Relaxed structures from a DFT study of W(NtBu)2(NMe2)2 adsorbed on Si0.5Ge0.5(100)-(2×1), with one H on each dimer atom

They can include metastable forms and reference structures, such as a clean host or a free molecule. Learned potentials proposed many of the starting structures, and made any amorphous part.

A slab (C12Ge56H78N4Si56W), relaxed in r2SCAN+rVV10 with the first 64 atoms held:
207
Lattice="15.6507 0 0 0 15.6507 0 0 0 35" pbc="T T F"
H 3.106 1.932 5.044
H 12.511 1.949 5.015
H 0.802 1.977 5.049
H 4.72 1.985 5.044
H 7.021 1.953 5.046
H 8.6 1.961 5.017
H 10.97 1.971 5.021
H 14.876 1.952 5.017
H 0.786 5.855 5
H 3.148 5.877 5.029
H 4.722 5.863 5.037
H 7.016 5.871 5.036
H 8.607 5.855 5.006
H 10.966 5.875 5.018
H 12.543 5.861 5.042
H 14.841 5.87 5.036
H 0.775 9.786 5.017
H 3.144 9.796 5.021
H 4.685 9.774 5.015
H 7.051 9.777 5.017
H 8.627 9.803 5.049
H 10.931 9.757 5.044
H 12.545 9.81 5.044
H 14.847 9.778 5.046
H 0.782 13.68 5.006
H 3.14 13.701 5.018
H 4.718 13.687 5.042
H 7.015 13.696 5.036
H 8.612 13.68 5
H 10.973 13.703 5.029
H 12.547 13.688 5.037
H 14.841 13.697 5.036
Si 1.956 1.956 5.959
Si 5.869 1.956 5.959
Ge 9.782 1.956 5.959
Ge 13.694 1.956 5.959
Ge 1.956 5.869 5.959
Si 5.869 5.869 5.959
Ge 9.782 5.869 5.959
Si 13.694 5.869 5.959
Ge 1.956 9.782 5.959
Ge 5.869 9.782 5.959
Si 9.782 9.782 5.959
Si 13.694 9.782 5.959
Ge 1.956 13.694 5.959
Si 5.869 13.694 5.959
Ge 9.782 13.694 5.959
Si 13.694 13.694 5.959
Ge 1.956 0 7.343
Si 5.869 0 7.343
Si 9.782 0 7.343
Si 13.694 0 7.343
Si 1.956 3.913 7.343
Ge 5.869 3.913 7.343
Ge 9.782 3.913 7.343
Ge 13.694 3.913 7.343
Si 1.956 7.825 7.343
Si 5.869 7.825 7.343
Ge 9.782 7.825 7.343
Si 13.694 7.825 7.343
Ge 1.956 11.738 7.343
Ge 5.869 11.738 7.343
Si 9.782 11.738 7.343
Ge 13.694 11.738 7.343
Ge 0.025 3.917 8.74
Si 11.74 3.938 8.717
Si 3.893 3.96 8.702
Si 3.915 7.762 8.668
Si 11.768 7.795 8.69
Ge 15.647 7.835 8.725
Ge 7.852 11.744 8.745
Si 3.915 11.767 8.71
Si 11.718 11.788 8.708
Si 3.94 15.621 8.685
Ge 7.826 15.648 8.723
Si 11.741 15.588 8.68
Ge 7.822 3.953 8.788
Ge 7.794 7.791 8.758
Ge 15.643 11.781 8.791
Ge 15.617 15.612 8.764
Ge 11.762 1.932 9.987
Ge 3.939 1.954 9.988
Ge 3.937 9.756 9.965
Ge 11.772 9.78 9.992
Si 15.629 1.95 10.055
Si 7.805 1.956 10.061
Si 3.944 5.869 10.13
Si 7.804 9.774 10.056
Si 15.612 9.793 10.075
Si 11.772 13.696 10.149
Si 7.793 5.882 10.228
Ge 11.758 5.874 10.171
Ge 15.646 5.876 10.211
Ge 3.93 13.704 10.164
Ge 7.82 13.701 10.23
Si 15.607 13.704 10.243
Ge 1.956 9.771 11.341
Si 5.867 9.79 11.343
Ge 1.949 1.925 11.363
Si 5.878 1.934 11.361
Ge 9.775 1.949 11.368
Si 13.702 1.964 11.359
Ge 9.78 9.736 11.358
Si 13.688 9.777 11.398
Ge 2.018 5.867 11.605
Si 5.845 5.896 11.578
Ge 9.756 5.911 11.637
Si 13.699 5.869 11.629
Ge 1.933 13.728 11.633
Si 5.856 13.696 11.636
Ge 9.847 13.686 11.631
Si 13.665 13.702 11.616
Si 5.873 0.106 12.848
Si 13.708 0.124 12.832
Si 13.687 3.808 12.828
Si 5.888 7.949 12.809
Si 13.714 7.918 12.845
Si 5.833 11.626 12.819
Si 1.941 0.12 12.916
Ge 1.978 3.793 12.924
Ge 5.844 3.815 12.854
Ge 9.8 3.819 12.925
Ge 1.973 7.929 12.925
Si 9.775 7.947 12.927
Ge 1.982 11.626 12.906
Ge 9.787 11.588 12.922
Ge 13.601 11.632 12.945
Ge 9.787 0.109 12.962
Ge 3.927 0.719 14.125
Si 7.772 0.7 14.12
Si 15.627 0.701 14.077
Si 3.931 3.163 14.136
Ge 15.6 3.156 14.124
Si 11.799 3.25 14.098
Si 7.796 8.532 14.063
Si 15.623 8.505 14.096
Ge 3.99 8.589 14.135
Si 3.962 11.031 14.099
Ge 7.741 10.98 14.109
Ge 15.646 10.953 14.139
Ge 11.813 0.818 14.15
Ge 7.803 3.151 14.163
Ge 11.78 8.483 14.152
Si 11.657 10.924 14.265
H 11.459 13.686 14.814
H 7.709 7.976 15.441
H 9.933 12.976 15.419
H 7.722 0.166 15.515
H 15.58 0.168 15.473
H 3.97 3.686 15.533
H 11.843 3.792 15.489
H 11.799 7.841 15.543
H 15.605 7.956 15.483
H 7.687 11.528 15.545
H 4.006 11.578 15.488
H 3.966 0.157 15.555
H 11.885 0.335 15.609
H 7.758 3.684 15.606
H 15.557 3.682 15.568
H 4.044 8.042 15.572
H 9.986 10.178 15.559
H 0.082 11.452 15.593
C 10.99 13.132 15.637
N 11.678 11.839 15.847
H 13.563 12.827 15.752
C 13.015 12.129 16.395
H 13.581 11.207 16.496
H 11.066 13.725 16.547
H 8.564 7.178 17.229
H 13.769 7.882 17.308
W 10.416 10.457 17.293
H 6.972 9.02 17.384
H 14.544 9.47 17.365
H 12.896 12.576 17.384
H 10.273 7.471 17.583
H 8.957 14.392 17.617
N 9.039 9.155 17.795
C 9.259 7.723 17.88
N 11.878 9.647 17.889
C 14.098 8.681 17.974
C 7.661 9.488 18.101
H 7.511 10.565 18.067
N 9.828 11.902 18.133
H 7.632 13.396 18.23
C 8.55 13.916 18.512
H 14.873 8.285 18.636
H 11.277 14.177 18.613
C 12.914 9.215 18.788
H 9.092 7.372 18.908
H 12.076 7.227 19.054
H 7.393 9.119 19.101
H 13.766 11.192 19.087
C 9.562 12.926 19.104
H 8.302 14.696 19.235
C 10.855 13.662 19.478
C 12.354 8.086 19.666
C 13.366 10.371 19.685
H 11.596 12.956 19.857
H 8.052 11.743 20.12
H 11.467 8.431 20.201
H 10.656 14.409 20.25
H 12.52 10.746 20.264
H 13.103 7.764 20.393
H 14.144 10.04 20.376
C 8.975 12.271 20.362
H 9.684 11.552 20.774
H 8.755 13.026 21.121

The free adsorbate (C12H30N4W), relaxed in r2SCAN+rVV10:
47
C12H30N4W
W -0.007 0.419 -0.616
C -1.166 -3.421 -1.21
C -0.047 -2.74 -0.412
C 1.309 -3.34 -0.802
C -0.289 -2.928 1.087
N -0.039 -1.343 -0.743
H -1.001 -3.291 -2.28
H -2.132 -2.982 -0.953
H -1.199 -4.49 -0.99
H 2.112 -2.843 -0.255
H 1.337 -4.408 -0.574
H 1.489 -3.209 -1.87
H -1.252 -2.5 1.368
H 0.492 -2.422 1.659
H -0.285 -3.988 1.351
C 1.356 0.958 2.975
C -0.027 1.324 2.425
C -1.1 0.449 3.081
C -0.324 2.803 2.703
N -0.033 1.118 1.005
H 1.574 -0.092 2.772
H 2.126 1.567 2.498
H 1.399 1.123 4.054
H -2.082 0.682 2.666
H -0.889 -0.605 2.897
H -1.127 0.617 4.16
H 0.425 3.436 2.224
H -0.315 3.003 3.776
H -1.305 3.071 2.308
C 2.355 0.288 -2.505
N 1.666 1.015 -1.455
C 2.362 2.24 -1.108
H 3.386 0.054 -2.203
H 1.84 -0.645 -2.724
H 2.409 0.881 -3.427
H 3.394 2.025 -0.796
H 1.854 2.751 -0.293
H 2.414 2.922 -1.968
C -2.278 0.374 -2.625
N -1.593 1.088 -1.565
C -2.221 2.364 -1.282
H -1.818 -0.598 -2.79
H -2.248 0.939 -3.566
H -3.336 0.22 -2.368
H -1.711 2.87 -0.464
H -3.275 2.226 -1.003
H -2.198 3.02 -2.164
